Relaxed structures: I4/mmm In(101) on P21/c MoO2(010)

3 cells of In(101) on 1 of MoO2(010), with [13-1] along [100]; the film is strained by −2.1% and −3.7% in the plane and +4.7% along its normal. The learned potential PET-MAD placed the film on the substrate, for up to three pairs of terminations. DFT then relaxed up to 6 Å on each side of the interface, with the rest of the substrate held and the rest of the film rigid, and the same atoms of each slab alone.

The interface (In15Mo10O20), relaxed in r2SCAN+rVV10:
45
Lattice="5.5338 0 0 -2.6986 4.8711 0 0 0 38.4" pbc="T T F"
O 0.161 0.01 6.503
O -0.855 2.703 6.797
Mo 4.905 1.095 7.85
Mo -1.967 3.765 7.946
O 3.235 1.938 8.715
O 1.826 4.236 8.78
O 0.453 1.832 9.173
O -0.8 4.432 9.244
Mo 2.061 1.383 10.266
Mo 0.754 3.479 10.326
O 3.636 0.439 11.207
O 2.386 3.035 11.32
O 0.956 0.585 11.627
O -0.492 2.874 11.714
Mo 4.865 1.039 12.668
Mo -2.03 3.832 12.744
O 3.321 1.985 13.656
O 1.859 4.263 13.758
O 0.444 1.839 14.081
O -0.797 4.414 14.183
Mo 2.083 1.4 15.082
Mo 0.76 3.477 15.171
O 3.669 0.464 16.079
O 2.416 3.028 16.195
O 0.982 0.615 16.493
O -0.411 2.925 16.724
Mo 4.838 1.03 17.473
Mo -2.109 3.872 17.584
O 3.456 2.039 18.609
O 1.796 4.334 18.634
In 1.715 1.086 19.68
In -0.867 2.802 20.492
In 1.777 4.345 20.85
In 2.564 1.554 22.721
In -0.146 3.191 23.579
In 2.711 4.87 23.675
In 1.721 0.062 26.299
In 4.51 1.686 26.299
In 1.766 3.31 26.299
In 3.578 0.076 29.086
In 0.834 1.7 29.086
In 3.624 3.323 29.086
In 5.439 0.105 31.871
In 2.695 1.729 31.871
In -0.049 3.353 31.871

The strained slab of I4/mmm In(101) alone (In15), relaxed in r2SCAN+rVV10:
15
Lattice="5.5338 0 0 -2.6986 4.8711 0 0 0 25.6" pbc="T T F"
In 0.768 1.595 7.163
In 3.557 3.219 7.165
In 0.813 4.842 7.164
In 5.362 0.002 9.977
In 2.618 1.626 9.977
In -0.126 3.249 9.978
In 1.675 0.04 12.793
In 4.464 1.664 12.793
In 1.72 3.287 12.793
In 3.532 0.053 15.579
In 0.788 1.677 15.579
In 3.577 3.301 15.579
In 5.393 0.083 18.364
In 2.648 1.706 18.364
In -0.096 3.33 18.364
